Relaxed structures: Fm-3m Na2O(111) on F-43m AlP(111)A

4 cells of Na2O(111) on 4 of AlP(111)A, with [1-10] along [10-1]; the film is strained by +0.1% and +0.1% in the plane and +0.1% along its normal. The learned potential PET-MAD placed the film on the substrate, for up to three pairs of terminations. DFT then relaxed up to 6 Å on each side of the interface, with the rest of the substrate held and the rest of the film rigid, and the same atoms of each slab alone.

The strained slab of Fm-3m Na2O(111) alone (48 Na and 24 O atoms), relaxed in r2SCAN+rVV10:
72
Lattice="7.7267 0 0 3.8633 6.6915 0 0 0 30.72" pbc="T T F"
Na 1.94 1.102 6.64
Na 5.803 1.102 6.64
Na 3.871 4.447 6.64
Na 7.735 4.447 6.64
O 1.94 3.332 7.453
O 5.803 3.332 7.453
O 3.871 6.678 7.453
O 7.735 6.678 7.453
Na 3.871 2.217 8.242
Na 7.735 2.217 8.242
Na 5.803 5.562 8.242
Na 9.666 5.562 8.242
Na 1.939 3.332 9.825
Na 5.803 3.332 9.825
Na 3.871 6.677 9.825
Na 7.734 6.677 9.825
O 3.871 2.216 10.619
O 7.734 2.216 10.619
O 5.803 5.562 10.619
O 9.666 5.562 10.619
Na 1.939 1.101 11.407
Na 5.802 1.101 11.407
Na 3.871 4.446 11.407
Na 7.734 4.446 11.407
Na 3.871 2.216 12.988
Na 7.734 2.216 12.988
Na 5.802 5.561 12.988
Na 9.666 5.561 12.988
O 1.939 1.1 13.776
O 5.802 1.1 13.776
O 3.871 4.446 13.776
O 7.734 4.446 13.776
Na 1.939 3.331 14.565
Na 5.802 3.331 14.565
Na 3.871 6.677 14.565
Na 7.734 6.677 14.565
Na 1.939 1.1 16.143
Na 5.802 1.1 16.143
Na 3.871 4.446 16.143
Na 7.734 4.446 16.143
O 1.939 3.331 16.931
O 5.802 3.331 16.931
O 3.871 6.677 16.931
O 7.734 6.677 16.931
Na 3.871 2.216 17.72
Na 7.734 2.216 17.72
Na 5.802 5.561 17.72
Na 9.666 5.561 17.72
Na 1.939 3.331 19.297
Na 5.802 3.331 19.297
Na 3.871 6.677 19.297
Na 7.734 6.677 19.297
O 3.874 2.214 20.084
O 7.737 2.214 20.084
O 5.805 5.56 20.084
O 9.668 5.56 20.084
Na 1.939 1.098 20.863
Na 5.802 1.098 20.863
Na 3.871 4.444 20.863
Na 7.734 4.444 20.863
Na 3.877 2.214 22.44
Na 7.74 2.214 22.44
Na 5.809 5.56 22.44
Na 9.672 5.56 22.44
O 1.944 1.099 23.246
O 5.807 1.099 23.246
O 3.876 4.445 23.246
O 7.739 4.445 23.246
Na 1.945 3.326 24.067
Na 5.808 3.326 24.067
Na 3.876 6.671 24.067
Na 7.74 6.671 24.067
